Relaxed structures from a DFT study of SiH3 adsorbed on Si-terminated NiSi2(111)

They can include metastable forms and reference structures, such as a clean host or a free molecule. Learned potentials proposed many of the starting structures, and made any amorphous part.

A slab (H3Ni36Si73), relaxed in rev-vdW-DF2 with the first 54 atoms held:
112
Lattice="11.5344 0 0 -5.7672 9.9891 0 0 0 27.5" pbc="T T F"
Si 0 2.22 6
Si 3.845 2.22 6
Si 7.69 2.22 6
Si -1.922 5.55 6
Si 1.922 5.55 6
Si 5.767 5.55 6
Si -3.845 8.879 6
Si 0 8.879 6
Si 3.845 8.879 6
Ni 1.922 1.11 6.785
Ni 5.767 1.11 6.785
Ni 9.612 1.11 6.785
Ni 0 4.44 6.785
Ni 3.845 4.44 6.785
Ni 7.69 4.44 6.785
Ni -1.922 7.769 6.785
Ni 1.922 7.769 6.785
Ni 5.767 7.769 6.785
Si 0 0 7.57
Si 3.845 0 7.57
Si 7.69 0 7.57
Si -1.922 3.33 7.57
Si 1.922 3.33 7.57
Si 5.767 3.33 7.57
Si -3.845 6.659 7.57
Si 0 6.659 7.57
Si 3.845 6.659 7.57
Si 1.922 1.11 9.139
Si 5.767 1.11 9.139
Si 9.612 1.11 9.139
Si 0 4.44 9.139
Si 3.845 4.44 9.139
Si 7.69 4.44 9.139
Si -1.922 7.769 9.139
Si 1.922 7.769 9.139
Si 5.767 7.769 9.139
Ni 0 0 9.924
Ni 3.845 0 9.924
Ni 7.69 0 9.924
Ni -1.922 3.33 9.924
Ni 1.922 3.33 9.924
Ni 5.767 3.33 9.924
Ni -3.845 6.659 9.924
Ni 0 6.659 9.924
Ni 3.845 6.659 9.924
Si 0 2.22 10.709
Si 3.845 2.22 10.709
Si 7.69 2.22 10.709
Si -1.922 5.55 10.709
Si 1.922 5.55 10.709
Si 5.767 5.55 10.709
Si -3.845 8.879 10.709
Si 0 8.879 10.709
Si 3.845 8.879 10.709
Si -1.891 3.31 12.274
Si 1.956 3.31 12.262
Si 5.802 3.31 12.274
Si -3.811 6.64 12.276
Si 0.033 6.642 12.274
Si 3.878 6.641 12.274
Si -5.735 9.969 12.274
Si -1.888 9.968 12.274
Si 1.956 9.97 12.277
Ni 0.043 2.204 13.055
Ni 3.874 2.203 13.054
Ni 7.726 2.197 13.07
Ni -1.883 5.527 13.061
Ni 1.958 5.521 13.055
Ni 5.799 5.527 13.062
Ni -3.809 8.864 13.062
Ni 0.038 8.859 13.07
Ni 3.88 8.859 13.07
Si 5.798 1.092 13.832
Si 9.658 1.092 13.833
Si 1.961 7.739 13.833
Si 1.96 1.09 13.854
Si 0.039 4.417 13.854
Si 3.881 4.417 13.854
Si 7.728 4.422 13.853
Si -1.888 7.745 13.853
Si 5.809 7.745 13.852
Si 0.059 2.19 15.433
Si 3.896 2.19 15.432
Si -1.863 5.515 15.446
Si 1.978 5.514 15.433
Si 5.819 5.514 15.446
Si -3.788 8.852 15.446
Si 7.746 2.193 15.464
Si 0.051 8.844 15.464
Si 3.906 8.844 15.462
Ni 5.806 1.087 16.117
Ni 9.684 1.086 16.119
Ni 1.979 7.719 16.12
Ni 1.978 1.081 16.163
Ni 0.058 4.406 16.163
Ni 3.898 4.406 16.163
Ni 7.746 4.415 16.162
Ni -1.873 7.733 16.162
Ni 5.831 7.733 16.16
Si -1.866 3.288 16.895
Si 1.977 3.298 16.868
Si 5.819 3.288 16.894
Si -3.79 6.628 16.877
Si 0.065 6.631 16.895
Si 3.89 6.631 16.893
Si -5.72 9.964 16.893
Si -1.861 9.965 16.894
Si 1.979 9.957 16.869
Si 1.953 9.977 19.209
H 7.712 1.407 19.685
H 0.724 9.274 19.692
H 3.173 9.277 19.72

A slab (H3Ni36Si73), relaxed in rev-vdW-DF2 with the first 54 atoms held:
112
Lattice="11.5344 0 0 -5.7672 9.9891 0 0 0 27.5" pbc="T T F"
Si 0 2.22 6
Si 3.845 2.22 6
Si 7.69 2.22 6
Si -1.922 5.55 6
Si 1.922 5.55 6
Si 5.767 5.55 6
Si -3.845 8.879 6
Si 0 8.879 6
Si 3.845 8.879 6
Ni 1.922 1.11 6.785
Ni 5.767 1.11 6.785
Ni 9.612 1.11 6.785
Ni 0 4.44 6.785
Ni 3.845 4.44 6.785
Ni 7.69 4.44 6.785
Ni -1.922 7.769 6.785
Ni 1.922 7.769 6.785
Ni 5.767 7.769 6.785
Si 0 0 7.57
Si 3.845 0 7.57
Si 7.69 0 7.57
Si -1.922 3.33 7.57
Si 1.922 3.33 7.57
Si 5.767 3.33 7.57
Si -3.845 6.659 7.57
Si 0 6.659 7.57
Si 3.845 6.659 7.57
Si 1.922 1.11 9.139
Si 5.767 1.11 9.139
Si 9.612 1.11 9.139
Si 0 4.44 9.139
Si 3.845 4.44 9.139
Si 7.69 4.44 9.139
Si -1.922 7.769 9.139
Si 1.922 7.769 9.139
Si 5.767 7.769 9.139
Ni 0 0 9.924
Ni 3.845 0 9.924
Ni 7.69 0 9.924
Ni -1.922 3.33 9.924
Ni 1.922 3.33 9.924
Ni 5.767 3.33 9.924
Ni -3.845 6.659 9.924
Ni 0 6.659 9.924
Ni 3.845 6.659 9.924
Si 0 2.22 10.709
Si 3.845 2.22 10.709
Si 7.69 2.22 10.709
Si -1.922 5.55 10.709
Si 1.922 5.55 10.709
Si 5.767 5.55 10.709
Si -3.845 8.879 10.709
Si 0 8.879 10.709
Si 3.845 8.879 10.709
Si -1.889 3.311 12.277
Si 1.954 3.31 12.274
Si 5.801 3.309 12.274
Si -3.81 6.64 12.274
Si 0.032 6.64 12.274
Si 3.878 6.641 12.262
Si -5.734 9.972 12.274
Si -1.889 9.97 12.276
Si 1.956 9.972 12.274
Ni 0.035 2.2 13.07
Ni 3.88 2.204 13.062
Ni 7.727 2.2 13.07
Ni -1.886 5.527 13.07
Ni 1.965 5.534 13.055
Ni 5.797 5.533 13.054
Ni -3.813 8.857 13.062
Ni 0.04 8.857 13.061
Ni 3.88 8.851 13.055
Si 9.65 1.08 13.834
Si 0.046 4.422 13.833
Si 7.72 4.422 13.831
Si 1.965 1.086 13.853
Si 5.801 1.086 13.853
Si 3.883 4.42 13.854
Si 1.961 7.747 13.854
Si 5.804 7.747 13.854
Si -1.884 7.752 13.853
Si 3.901 2.193 15.446
Si 1.981 5.52 15.433
Si 5.818 5.521 15.432
Si -3.793 8.845 15.446
Si 0.059 8.846 15.446
Si 3.9 8.845 15.433
Si 0.062 2.185 15.463
Si 7.74 2.185 15.464
Si -1.866 5.524 15.464
Ni 9.668 1.061 16.121
Ni 0.072 4.417 16.119
Ni 7.728 4.418 16.116
Ni 1.986 1.074 16.16
Ni 5.816 1.074 16.162
Ni 3.9 4.412 16.163
Ni -1.866 7.745 16.162
Ni 1.98 7.737 16.163
Ni 5.82 7.737 16.163
Si -1.867 3.299 16.869
Si 1.97 3.306 16.893
Si 5.829 3.306 16.894
Si -3.793 6.619 16.894
Si 0.057 6.618 16.894
Si 3.899 6.629 16.868
Si -5.722 9.962 16.893
Si -1.867 9.958 16.877
Si 1.987 9.962 16.895
Si -1.9 3.337 19.209
H -0.685 2.637 19.732
H 8.401 2.642 19.694
H -1.904 4.76 19.672
